Relaxed surfaces of Ag2In2SiS6 (Cc)

Miller indices refer to the conventional cell with roughly a = 12.2 Å, b = 7.2 Å, c = 12.2 Å, beta = 109.4°. A slab's termination, or an adsorbate's site, needn't be the most stable one. Unless it was free, the lattice is the bulk crystal's, which may come from another functional.

A (110) slab (8 Ag, 8 In, 24 S and 4 Si atoms), relaxed in r2SCAN+rVV10 with the first 17 atoms held:
44
Lattice="7.0494 0 0 3.485 11.6194 0 0 0 26.3554" pbc="T T F"
In 8.323 7.666 11.317
S 2.457 5.484 11.365
S 0.7 1.649 11.818
S 4.072 1.991 11.852
S 5.968 7.755 12.109
S 9.594 9.641 12.099
Ag 1.564 3.82 13.103
Ag 8.085 11.411 13.102
S 6.091 4.501 13.253
Si 6.075 6.535 13.854
Ag 3.947 9.438 14.18
S 6.131 10.714 14.612
S 6.158 1.178 14.844
S 7.895 6.989 14.835
S 4.295 6.903 14.932
S 2.695 3.263 15.282
In 5.18 3.439 15.3
S 2.758 5.455 7.314
Si 2.666 7.257 8.221
S 6.204 0.298 8.489
S 4.359 8.321 8.552
S 2.524 2.16 8.759
S 7.834 7.912 8.8
Ag 7.816 10.457 8.937
S 6.149 4.338 9.114
In 1.549 4.368 9.295
In 3.726 10.316 10.005
In 5.889 2.124 10.143
S 6.071 10.79 10.615
Si 2.441 1.303 10.675
Ag 4.956 5.7 10.831
In 7.261 9.043 16.096
In 2.358 1.005 16.172
S 9.596 9.827 16.515
Ag 8.566 5.265 16.727
Si 5.956 0.323 16.775
S 6.278 4.333 17.275
In 4.869 6.404 17.411
S 4.219 0.843 17.917
S 0.605 0.877 17.976
S 6.278 8.294 18.22
Ag 4.837 10.181 18.205
Ag 3.885 3.301 18.34
S 2.998 5.584 18.679

A (110) slab (8 Ag, 8 In, 24 S and 4 Si atoms), relaxed in r2SCAN+rVV10 with the first 20 atoms held:
44
Lattice="7.0494 0 0 3.485 11.6194 0 0 0 27.4981" pbc="T T F"
In 3.771 10.194 11.147
In 5.891 2.063 11.302
S 6.137 10.819 11.545
Ag 4.816 6.059 11.679
Si 2.44 1.293 11.816
S 2.457 5.484 12.509
In 8.323 7.666 12.461
S 0.7 1.649 12.961
S 4.072 1.991 12.996
S 9.594 9.641 13.243
S 5.968 7.755 13.253
Ag 1.564 3.82 14.246
Ag 8.085 11.411 14.245
S 6.091 4.501 14.396
Si 6.075 6.535 14.997
Ag 3.947 9.438 15.323
S 6.131 10.714 15.755
S 6.158 1.178 15.988
S 7.895 6.989 15.979
S 4.295 6.903 16.075
S 8.691 9.138 7.437
S 2.348 5.681 8.152
Ag 4.548 5.115 8.936
Si 9.158 7.769 8.856
Ag 7.584 10.335 9.445
S 6.156 0.225 9.759
S 2.539 2.274 9.943
S 3.954 8.028 9.971
S 7.456 7.639 10.177
In 1.655 4.585 10.289
S 6.22 4.341 10.465
S 2.674 3.233 16.419
In 5.139 3.397 16.384
In 7.45 9.196 17.155
Ag 8.043 4.782 17.316
In 2.471 0.974 17.372
S 9.781 9.805 17.652
Si 6.019 0.31 17.916
In 5.511 6.52 18.188
S 5.975 4.203 18.623
S 4.307 0.723 19.052
S 0.665 0.879 19.13
Ag 4.937 10.184 19.338
S 6.504 8.381 19.363

A (11-1) slab (8 Ag, 8 In, 24 S and 4 Si atoms), relaxed in r2SCAN+rVV10 with the first 19 atoms held:
44
Lattice="7.0494 0 0 0.0367 12.1538 0 0 0 24.0184" pbc="T T F"
Si 2.44 5.682 10.132
Si 6.075 11.812 10.28
S 4.072 6.874 10.808
S 6.091 9.748 10.772
S 0.809 0.54 10.905
In 0.286 2.991 10.906
S 2.652 3.731 10.94
S 0.7 6.561 10.948
S 4.258 0.514 11.032
Ag 1.564 9.083 10.981
S 6.109 3.555 12.999
Ag 4.6 5.589 12.987
S 2.695 9.685 13.148
In 5.18 9.847 13.076
In 4.838 1.453 13.304
Ag 1.368 11.824 13.427
S 6.158 7.659 13.807
S 2.483 1.924 13.947
S 6.058 11.738 14.432
S 2.695 1.527 7.027
S 6.133 7.467 7.349
Ag 1.312 3.402 7.72
S 2.509 5.757 7.988
S 6.081 11.897 8.133
Ag 5.042 9.509 8.208
In 1.269 7.924 8.258
In 1.511 12.127 8.336
S 2.611 9.888 8.691
S 6.102 3.6 8.809
Ag 3.856 2.294 9.106
In 5.799 5.976 9.322
S 2.499 5.818 14.325
Ag 0.412 4.293 15.075
In 2.336 8.136 15.151
Si 5.985 7.746 15.952
Si 2.868 1.788 16.126
S 4.951 2.385 16.09
In 3.873 4.671 16.129
Ag 4.275 11.062 16.087
S 6.014 5.754 16.71
S 4.225 8.65 16.719
S 0.566 8.855 16.671
S 2.243 0.007 16.894
S 1.893 3.473 17.062

A (111) slab (12 Ag, 12 In, 36 S and 6 Si atoms), relaxed in r2SCAN+rVV10 with the first 29 atoms held:
66
Lattice="7.0494 0 0 -0.116 14.0681 0 0 0 29.1419" pbc="T T F"
S 0.694 4.039 11.532
S 4.294 4.158 11.482
S 3.956 11.418 11.637
Ag 4.484 8.895 11.819
Ag 0.346 6.65 11.943
Ag 4.816 1.589 12.199
S 2.457 0.713 12.701
S 2.53 7.617 12.883
In 3.771 5.551 13.498
In 1.273 2.703 13.596
Ag 1.448 12.532 13.553
S 6.042 9.397 13.989
S 5.975 13.082 13.981
S 6.137 5.944 14.126
S 5.968 2.443 14.349
In 2.326 8.633 15.139
S 2.544 4.149 15.152
Si 5.925 7.717 15.271
S 2.579 11.091 15.281
Si 6.075 0.591 15.4
In 5.064 11.242 15.373
S 4.295 0.459 16.531
S 0.846 0.579 16.481
S 4.185 7.545 16.459
S 0.508 7.839 16.637
Ag 1.036 5.316 16.818
Ag 3.947 3.071 16.943
Ag 1.252 12.078 17.198
S 5.942 11.202 17.7
S 5.587 4.402 7.302
S 5.728 11.094 7.868
Ag 0.748 4.867 8.009
Ag 5.575 2.462 8.737
S 2.563 2.565 8.954
S 2.487 9.519 8.998
S 2.661 13.018 8.95
In 4.902 5.725 9.189
In 0.049 9.601 9.157
S 2.408 6.016 9.355
In 5.415 12.434 9.857
S 5.951 7.663 10.234
Si 2.396 11.278 10.182
S 6.218 0.712 10.259
In 1.688 0.678 10.351
Si 2.434 4.127 10.372
S 0.508 11.251 11.206
S 6.121 4.081 17.876
In 0.271 1.974 18.479
Ag 5.247 8.949 18.62
S 2.7 9.612 18.641
In 4.648 13.097 18.807
S 2.609 2.534 19.142
S 2.615 5.932 19.072
S 2.191 12.853 19.449
S 6.307 0.462 20.112
In 1.535 7.946 20.067
In 5.936 5.076 20.164
Si 2.794 10.958 20.301
Si 2.392 4.273 20.387
S 6.177 7.522 20.382
Ag 4.838 2.102 20.959
S 4.611 11.62 21.127
Ag 6.508 10.255 21.165
S 0.708 4.195 21.613
S 4.094 4.283 21.705
S 1.737 9.831 21.823
